Relaxed surfaces of SiSSe (Pmmn)

Miller indices refer to the conventional cell with roughly a = 3.5 Å, b = 3.4 Å, c = 11.4 Å. A slab's termination, or an adsorbate's site, needn't be the most stable one. Unless it was free, the lattice is the bulk crystal's, which may come from another functional.

A (001) slab (2 S, 2 Se and 2 Si atoms), relaxed in r2SCAN+rVV10:
6
Lattice="3.4165 0 0 0 3.5175 0 0 0 22.4209" pbc="T T F"
S 1.708 0 6.95
Si 0 0 8.282
Se 0 1.759 9.743
Se 1.708 0 12.678
Si 1.708 1.759 14.139
S 0 1.759 15.471

A (001) slab (2 S, 2 Se and 2 Si atoms), relaxed in r2SCAN+rVV10:
6
Lattice="3.4165 0 0 0 3.5175 0 0 0 22.2773" pbc="T T F"
Se 1.708 0 6.942
Si 1.708 1.759 8.4
S 0 1.759 9.733
S 1.708 0 12.545
Si 0 0 13.877
Se 0 1.759 15.335
